Relaxed structures: P6/mmm YCu5(10-10) on Pm-3m BaSnO3(100)

4 cells of YCu5(10-10) on 5 of BaSnO3(100), with [0001] along [010]; the film is strained by +3.2% and +2.8% in the plane and −2.6% along its normal. The learned potential PET-MAD placed the film on the substrate, for up to three pairs of terminations. DFT then relaxed up to 6 Å on each side of the interface, with the rest of the substrate held and the rest of the film rigid, and the same atoms of each slab alone.

The interface (25 Ba, 60 Cu, 75 O, 25 Sn and 12 Y atoms), relaxed in r2SCAN+rVV10:
197
Lattice="4.1233 0 0 0 20.6164 0 0 0 46.08" pbc="T T F"
O 2.059 2.06 7.001
O 2.059 6.183 7.001
O 2.059 10.307 7.001
O 2.059 14.43 7.001
O 2.059 18.553 7.001
Ba 0.001 -0.001 7.125
Ba 0.001 4.122 7.125
Ba 0.001 8.245 7.125
Ba 0.001 12.369 7.125
Ba 0.001 16.492 7.125
Sn 2.061 2.059 9.04
Sn 2.061 6.183 9.04
Sn 2.061 10.306 9.04
Sn 2.061 14.429 9.04
Sn 2.061 18.552 9.04
O 2.062 -0.002 9.061
O 0 2.06 9.061
O 2.062 4.122 9.061
O 0 6.183 9.061
O 2.062 8.245 9.061
O 0 10.307 9.061
O 2.062 12.368 9.061
O 0 14.43 9.061
O 2.062 16.491 9.061
O 0 18.553 9.061
O 2.061 2.062 11.11
Ba 4.121 4.12 11.139
O 2.061 6.185 11.11
Ba 4.121 8.244 11.139
O 2.061 10.309 11.11
Ba 4.121 12.367 11.139
O 2.061 14.432 11.11
Ba 4.121 16.49 11.139
O 2.061 18.555 11.11
Ba 4.121 20.614 11.139
O 2.062 0 13.174
O 0 2.062 13.174
Sn 2.062 2.062 13.174
O 2.062 4.123 13.174
O 0 6.185 13.174
Sn 2.062 6.185 13.174
O 2.062 8.246 13.174
O 0 10.308 13.174
Sn 2.062 10.308 13.174
O 2.062 12.37 13.174
O 0 14.431 13.174
Sn 2.062 14.431 13.174
O 2.062 16.493 13.174
O 0 18.555 13.174
Sn 2.062 18.555 13.174
Ba 0 0 15.235
O 2.062 2.062 15.235
Ba 0 4.123 15.235
O 2.062 6.185 15.235
Ba 0 8.246 15.235
O 2.062 10.308 15.235
Ba 0 12.37 15.235
O 2.062 14.431 15.235
Ba 0 16.493 15.235
O 2.062 18.555 15.235
O 2.062 0 17.297
O 0 2.062 17.297
Sn 2.062 2.062 17.297
O 2.062 4.123 17.297
O 0 6.185 17.297
Sn 2.062 6.185 17.297
O 2.062 8.246 17.297
O 0 10.308 17.297
Sn 2.062 10.308 17.297
O 2.062 12.37 17.297
O 0 14.431 17.297
Sn 2.062 14.431 17.297
O 2.062 16.493 17.297
O 0 18.555 17.297
Sn 2.062 18.555 17.297
Ba 0 0 19.358
O 2.062 2.062 19.358
Ba 0 4.123 19.358
O 2.062 6.185 19.358
Ba 0 8.246 19.358
O 2.062 10.308 19.358
Ba 0 12.37 19.358
O 2.062 14.431 19.358
Ba 0 16.493 19.358
O 2.062 18.555 19.358
O 0 2.067 21.424
Sn 2.062 2.091 21.394
O 2.062 4.154 21.36
O 0 6.185 21.433
Sn 2.062 6.188 21.423
O 2.062 8.235 21.446
O 0 10.321 21.405
Sn 2.062 10.286 21.423
Sn 2.062 14.436 21.431
O 2.062 16.485 21.446
O 2.062 0.001 21.451
O 2.062 12.368 21.472
O 0 14.401 21.476
O 0 18.541 21.467
Sn 2.062 18.548 21.454
Ba 0.001 0.016 23.362
O 2.062 2.324 23.435
Ba 0.001 4.182 23.395
Ba 0 12.298 23.364
O 2.062 6.127 23.541
Ba 0 8.219 23.46
O 2.062 10.264 23.501
Ba 0 16.53 23.475
O 2.062 14.5 23.569
O 2.062 18.43 23.58
O 2.063 0.16 24.991
Sn 2.063 2.109 25.515
O 0.001 9.903 25.547
O 0.001 6.475 25.555
Sn 2.062 14.086 25.626
O 0.001 18.198 25.557
Sn 2.063 5.903 25.713
Sn 2.062 10.667 25.675
Sn 2.063 18.91 25.717
O 0.001 2.376 25.773
O 0 13.821 25.809
O 2.063 7.939 26.287
O 2.061 16.034 26.512
Y 0.001 8.214 27.066
Y 0.004 17.113 27.473
O 2.063 1.473 27.56
O 2.062 13.341 27.594
Y 0.001 12.703 28.017
Y 0.002 2.124 28.091
Cu 2.065 4.762 28.056
Cu 2.065 20.081 28.116
Cu 2.064 10.259 28.248
Cu 2.066 15.175 28.382
Cu 0.004 4.893 29.386
Cu 0.004 10.053 29.515
Cu 0.004 20.022 29.48
Cu 0.004 15.156 29.676
Cu 2.066 6.125 30.108
Cu 2.066 3.574 30.179
Cu 2.066 8.726 30.161
Cu 2.066 18.934 30.21
Cu 2.066 0.859 30.26
Cu 2.066 16.443 30.326
Cu 2.066 11.286 30.367
Cu 2.066 13.917 30.42
Cu 0.004 7.427 30.641
Cu 0.005 17.692 30.794
Cu 0.005 2.257 30.941
Cu 0.004 12.586 30.933
Y 0.001 4.886 32.247
Cu 2.066 7.392 32.227
Cu 2.067 2.282 32.282
Y 0.002 9.944 32.303
Cu 2.067 17.744 32.322
Y 0.001 20.275 32.269
Cu 2.066 12.556 32.36
Y 0.002 15.155 32.37
Cu 0.005 2.259 33.671
Cu 0.005 7.413 33.671
Cu 0.005 12.567 33.671
Cu 0.005 17.722 33.671
Cu 2.066 0.972 34.4
Cu 2.067 3.549 34.396
Cu 2.066 6.126 34.4
Cu 2.067 8.703 34.396
Cu 2.066 11.28 34.4
Cu 2.067 13.857 34.396
Cu 2.066 16.434 34.4
Cu 2.067 19.011 34.396
Cu 0.006 4.838 35.112
Cu 0.006 9.992 35.112
Cu 0.006 15.146 35.112
Cu 0.006 20.3 35.112
Y 4.119 2.261 36.486
Cu 2.066 4.836 36.486
Y 4.119 7.415 36.486
Cu 2.066 9.99 36.486
Y 4.119 12.569 36.486
Cu 2.066 15.144 36.486
Y 4.119 17.723 36.486
Cu 2.066 20.298 36.486
Cu 0.003 4.837 38.002
Cu 0.003 9.991 38.002
Cu 0.003 15.145 38.002
Cu 0.003 20.299 38.002
Cu 2.063 1.04 38.482
Cu 2.063 3.478 38.483
Cu 2.063 6.194 38.482
Cu 2.063 8.632 38.483
Cu 2.063 11.348 38.482
Cu 2.063 13.787 38.483
Cu 2.063 16.503 38.482
Cu 2.063 18.941 38.483
Cu 0.001 2.258 39.15
Cu 0.001 7.412 39.15
Cu 0.001 12.566 39.15
Cu 0.001 17.72 39.15

The strained slab of P6/mmm YCu5(10-10) alone (60 Cu and 12 Y atoms), relaxed in r2SCAN+rVV10:
72
Lattice="4.1233 0 0 0 20.6164 0 0 0 24" pbc="T T F"
Y 0.009 2.291 6.545
Cu 2.072 4.87 6.488
Y 0.009 7.445 6.545
Cu 2.072 10.024 6.488
Y 0.009 12.6 6.545
Cu 2.072 15.178 6.488
Y 0.009 17.754 6.545
Cu 2.072 20.332 6.488
Cu 0.011 4.869 7.829
Cu 0.011 10.023 7.829
Cu 0.011 15.177 7.829
Cu 0.011 20.331 7.829
Cu 2.073 1.041 8.507
Cu 2.073 3.546 8.508
Cu 2.073 6.195 8.507
Cu 2.073 8.7 8.508
Cu 2.073 11.349 8.507
Cu 2.073 13.854 8.508
Cu 2.073 16.503 8.507
Cu 2.073 19.008 8.508
Cu 0.012 2.294 9.286
Cu 0.012 7.448 9.286
Cu 0.012 12.602 9.286
Cu 0.012 17.756 9.286
Cu 2.074 2.293 10.636
Cu 2.074 7.447 10.636
Cu 2.074 12.601 10.636
Cu 2.074 17.755 10.636
Y 0.009 4.871 10.66
Y 0.009 10.025 10.66
Y 0.009 15.179 10.66
Y 0.009 20.333 10.66
Cu 0.013 2.294 12.006
Cu 0.013 7.448 12.006
Cu 0.013 12.602 12.006
Cu 0.013 17.756 12.006
Cu 2.074 1.006 12.735
Cu 2.075 3.583 12.731
Cu 2.074 6.16 12.735
Cu 2.075 8.737 12.731
Cu 2.074 11.314 12.735
Cu 2.075 13.891 12.731
Cu 2.074 16.468 12.735
Cu 2.075 19.045 12.731
Cu 0.013 4.872 13.447
Cu 0.013 10.026 13.447
Cu 0.013 15.18 13.447
Cu 0.013 20.334 13.447
Y 0.003 2.295 14.821
Cu 2.074 4.87 14.821
Y 0.003 7.449 14.821
Cu 2.074 10.024 14.821
Y 0.003 12.603 14.821
Cu 2.074 15.178 14.821
Y 0.003 17.757 14.821
Cu 2.074 20.332 14.821
Cu 0.01 4.871 16.337
Cu 0.01 10.025 16.337
Cu 0.01 15.179 16.337
Cu 0.01 20.333 16.337
Cu 2.07 1.075 16.817
Cu 2.071 3.513 16.818
Cu 2.07 6.229 16.817
Cu 2.071 8.667 16.818
Cu 2.07 11.383 16.817
Cu 2.071 13.821 16.818
Cu 2.07 16.537 16.817
Cu 2.071 18.975 16.818
Cu 0.008 2.292 17.485
Cu 0.008 7.446 17.485
Cu 0.008 12.6 17.485
Cu 0.008 17.754 17.485
